Relaxed structures: Fm-3m SrTe(100) on R-3m KNdTe2(10-14)

2 cells of SrTe(100) on 1 of KNdTe2(10-14), with [011] along [1-210]; the film is strained by +2.6% and −2.7% in the plane and +0.2% along its normal. The learned potential PET-MAD placed the film on the substrate, for up to three pairs of terminations. DFT then relaxed up to 6 Å on each side of the interface, with the rest of the substrate held and the rest of the film rigid, and the same atoms of each slab alone.

The interface (7 K, 7 Nd, 12 Sr and 26 Te atoms), relaxed in r2SCAN+rVV10:
52
Lattice="4.5956 0 0 0 9.6962 0 0 0 53.76" pbc="T T F"
Te 2.303 8.787 6.697
K 0.006 6.153 6.865
Te 2.299 3.461 7.023
Nd 0.003 1.187 7.107
Te 4.595 1.319 10.238
K 2.298 8.402 10.249
Nd 2.298 3.588 10.259
Te 4.591 5.808 10.39
Te 2.298 3.623 13.515
K 0 0.984 13.656
Nd 0 5.832 13.656
Te 2.298 8.041 13.796
Te 0 5.801 16.846
K 2.298 3.162 16.987
Nd 2.298 8.01 16.987
Te 0 0.523 17.127
Te 2.298 7.979 20.177
Nd 0 0.492 20.318
K 0 5.34 20.318
Te 2.298 2.701 20.458
Te 0.003 0.53 23.511
K 2.302 7.577 23.631
Nd 2.301 2.734 23.665
Te 0.003 4.927 23.802
K 0.005 0.133 26.942
Te 2.302 2.796 26.91
Nd 0.005 5.052 27.001
Te 2.303 7.2 27.043
Te 0.005 4.987 30.247
Sr 2.303 2.54 30.295
Sr 2.303 7.471 30.323
Te 0.006 0.167 30.368
Te 2.303 2.607 33.643
Sr 0.006 5.014 33.642
Sr 0.006 0.173 33.654
Te 2.303 7.427 33.653
Te 0.005 0.172 36.979
Sr 2.303 2.596 36.979
Te 0.005 5.02 36.979
Sr 2.303 7.444 36.979
Sr 0.005 0.172 40.327
Te 2.303 2.596 40.327
Sr 0.005 5.02 40.327
Te 2.303 7.444 40.327
Te 0.009 0.176 43.633
Te 0.009 5.024 43.633
Sr 2.31 2.6 43.676
Sr 2.31 7.448 43.676
Sr 0.011 0.175 46.89
Sr 0.011 5.023 46.89
Te 2.307 2.599 47.017
Te 2.307 7.448 47.017

The strained slab of Fm-3m SrTe(100) alone (12 Sr and 12 Te atoms), relaxed in r2SCAN+rVV10:
24
Lattice="4.5956 0 0 0 9.6962 0 0 0 30.24" pbc="T T F"
Te 0.008 0.2 6.757
Te 0.008 5.048 6.757
Sr 2.308 2.623 6.884
Sr 2.308 7.471 6.884
Sr 0.008 0.198 10.097
Te 2.304 2.623 10.14
Sr 0.008 5.046 10.097
Te 2.304 7.471 10.14
Te 0.005 0.197 13.446
Sr 2.303 2.621 13.446
Te 0.005 5.045 13.446
Sr 2.303 7.469 13.446
Sr 0.005 0.197 16.793
Te 2.303 2.621 16.793
Sr 0.005 5.045 16.793
Te 2.303 7.469 16.793
Te 0.009 0.201 20.099
Sr 2.31 2.625 20.143
Te 0.009 5.049 20.099
Sr 2.31 7.473 20.143
Sr 0.011 0.2 23.356
Sr 0.011 5.048 23.356
Te 2.307 2.625 23.483
Te 2.307 7.473 23.483
